Relaxed structures: P21/c Sr2B2O5(001) on Pm-3m KMgF3(110)

1 cell of Sr2B2O5(001) on 2 of KMgF3(110), with [010] along [1-10]; the film is strained by +4.7% and +2.3% in the plane and −2.1% along its normal. The learned potential PET-MAD placed the film on the substrate, for up to three pairs of terminations. DFT then relaxed up to 6 Å on each side of the interface, with the rest of the substrate held and the rest of the film rigid, and the same atoms of each slab alone.

The interface (16 B, 42 F, 14 K, 14 Mg, 40 O and 16 Sr atoms), relaxed in r2SCAN+rVV10:
142
Lattice="0 5.5861 0 -7.9 0 0 0 0 56" pbc="T T F"
F -5.925 4.186 7.296
F -1.975 4.186 7.296
K -7.899 5.454 8.298
K -3.949 5.454 8.298
F -3.95 2.564 8.48
F 0 2.564 8.48
Mg -5.924 2.843 8.59
Mg -1.974 2.843 8.59
F -5.926 1.271 9.773
F -1.976 1.271 9.773
F -5.927 4.09 10.037
F -1.977 4.09 10.037
F -3.95 0.011 11.318
F 0 0.011 11.318
K -3.95 2.759 11.346
K 0 2.759 11.346
Mg -5.924 5.579 11.305
Mg -1.974 5.579 11.305
F -5.925 1.397 12.722
F -1.975 1.397 12.722
F -5.925 4.19 12.722
F -1.975 4.19 12.722
K -3.95 0 14.119
K 0 0 14.119
Mg -5.925 2.793 14.119
F -3.95 2.793 14.119
Mg -1.975 2.793 14.119
F 0 2.793 14.119
F -5.925 1.397 15.515
F -1.975 1.397 15.515
F -5.925 4.19 15.515
F -1.975 4.19 15.515
Mg -5.925 0 16.912
F -3.95 0 16.912
Mg -1.975 0 16.912
F 0 0 16.912
K -3.95 2.793 16.912
K 0 2.793 16.912
F -5.925 1.397 18.308
F -1.975 1.397 18.308
F -5.925 4.19 18.308
F -1.975 4.19 18.308
K -3.95 0 19.705
K 0 0 19.705
Mg -5.925 2.793 19.705
F -3.95 2.793 19.705
Mg -1.975 2.793 19.705
F 0 2.793 19.705
F -5.928 1.412 21.128
F -1.972 1.411 21.131
F -5.926 4.217 21.063
F -1.976 4.205 21.099
F -3.948 0.025 22.514
Mg -1.975 0 22.53
F -0.004 0.012 22.523
K -3.932 2.8 22.51
K -0.01 2.805 22.513
Mg -5.927 5.561 22.503
F -5.897 4.077 23.788
F -1.981 4.162 23.893
F -5.94 1.32 23.963
F -1.978 1.383 23.991
K -3.976 0.099 25.288
K -0.04 0.133 25.325
Mg -5.933 2.736 25.302
F -7.896 2.881 25.327
F -3.939 2.825 25.36
Mg -1.954 2.81 25.395
F -5.975 4.283 26.414
F -2.08 4.353 26.62
O -5.781 1.581 27.005
O -1.767 1.734 27.09
Sr -4.093 3.546 27.889
Sr -7.814 3.831 28.032
B -5.954 1.065 28.25
B -1.958 1.107 28.277
O -5.785 5.388 28.692
O -1.175 0.17 28.852
O -3.127 1.56 29.007
O -6.321 2.114 29.208
B -3.34 2.057 30.331
B -7.041 2.14 30.445
O -3.432 3.421 30.423
O -7.538 3.381 30.756
Sr -5.334 5.009 31.042
Sr -1.458 5.088 31.223
O -7.172 1.061 31.252
O -3.495 1.16 31.338
O -5.214 4.061 33.262
Sr -7.538 2.256 33.381
O -1.68 3.758 33.497
O -1.493 0.558 33.575
Sr -3.599 2.099 33.657
B -1.894 4.95 34.113
B -5.824 4.833 34.207
O -5.756 0.607 34.326
O -6.636 4.03 35.083
O -2.635 5.095 35.312
O -3.508 2.931 36.075
B -3.442 4.291 36.194
B -7.375 4.175 36.284
Sr -5.668 1.444 36.743
O -7.772 2.982 36.825
O -7.591 5.367 36.899
Sr -1.729 1.28 37.02
O -4.05 5.066 37.138
O -5.644 2.299 39.03
Sr -7.868 4.071 39.145
O -2.093 2.56 39.231
O -1.779 0.184 39.37
Sr -3.956 4.235 39.431
B -2.235 1.374 39.879
B -6.198 1.51 39.992
O -6.053 0.158 40.118
O -7.039 2.29 40.866
O -2.964 1.244 41.086
O -3.939 3.381 41.834
B -3.801 2.028 41.962
B -7.761 2.164 42.077
Sr -6.036 4.894 42.527
O -0.314 3.355 42.587
O -0.003 0.978 42.727
Sr -2.121 5.056 42.807
O -4.356 1.244 42.926
O -5.891 4.056 44.76
O -2.414 3.729 44.938
Sr -0.381 2.221 44.984
Sr -4.378 2.138 45.187
O -2.249 0.518 45.332
B -6.507 4.789 45.726
B -2.666 4.837 45.679
O -6.44 0.567 45.857
O -7.278 3.966 46.588
O -3.445 4.79 46.841
O -4.382 2.72 47.724
B -0.268 3.953 47.729
B -4.262 4.085 47.825
O -0.675 2.675 47.995
Sr -2.487 1.028 48.195
Sr -6.489 1.09 48.244
O -0.555 5.115 48.348
O -4.773 4.954 48.711

The strained slab of P21/c Sr2B2O5(001) alone (16 B, 40 O and 16 Sr atoms), relaxed in r2SCAN+rVV10:
72
Lattice="0 5.5861 0 -7.9 0 0 0 0 34.56" pbc="T T F"
O -4.885 2.17 6.66
O -1.212 2.338 7.031
Sr -3.172 3.906 7.124
Sr -7.175 3.833 7.179
O -1.083 5.481 7.36
B -5.397 1.3 7.55
B -1.495 1.17 7.645
O -5.284 5.519 7.647
O -6.204 2.013 8.536
O -2.373 1.171 8.793
O -3.193 3.373 9.505
B -3.151 2.006 9.64
B -6.988 2.046 9.695
O -7.403 3.313 10.052
Sr -5.274 4.934 10.181
O -7.247 0.931 10.426
Sr -1.365 5.007 10.392
O -3.795 1.287 10.596
O -5.217 4.058 12.444
Sr -7.541 2.253 12.563
O -1.683 3.755 12.679
O -1.496 0.555 12.757
Sr -3.602 2.096 12.838
B -1.897 4.948 13.295
B -5.826 4.83 13.388
O -5.759 0.604 13.508
O -6.639 4.027 14.265
O -2.638 5.092 14.494
O -3.511 2.928 15.257
B -3.445 4.288 15.375
B -7.378 4.172 15.466
Sr -5.671 1.442 15.924
O -7.775 2.979 16.006
O -7.594 5.364 16.081
Sr -1.732 1.277 16.202
O -4.053 5.064 16.32
O -5.647 2.296 18.212
Sr -7.871 4.068 18.327
O -2.095 2.557 18.413
O -1.782 0.182 18.552
Sr -3.959 4.232 18.613
B -2.238 1.371 19.061
B -6.2 1.508 19.174
O -6.056 0.155 19.3
O -7.042 2.287 20.048
O -2.967 1.241 20.268
O -3.942 3.378 21.015
B -3.804 2.026 21.144
B -7.764 2.161 21.259
Sr -6.039 4.892 21.709
O -0.317 3.352 21.768
O -0.006 0.975 21.909
Sr -2.124 5.053 21.989
O -4.359 1.241 22.108
O -5.894 4.053 23.941
O -2.417 3.726 24.12
Sr -0.384 2.219 24.166
Sr -4.381 2.135 24.368
O -2.252 0.516 24.514
B -6.51 4.786 24.907
B -2.668 4.835 24.86
O -6.443 0.564 25.038
O -7.281 3.963 25.77
O -3.448 4.787 26.023
O -4.385 2.717 26.905
B -0.27 3.95 26.911
B -4.264 4.082 27.007
O -0.678 2.672 27.177
Sr -2.49 1.025 27.377
Sr -6.492 1.087 27.426
O -0.558 5.112 27.53
O -4.776 4.952 27.893
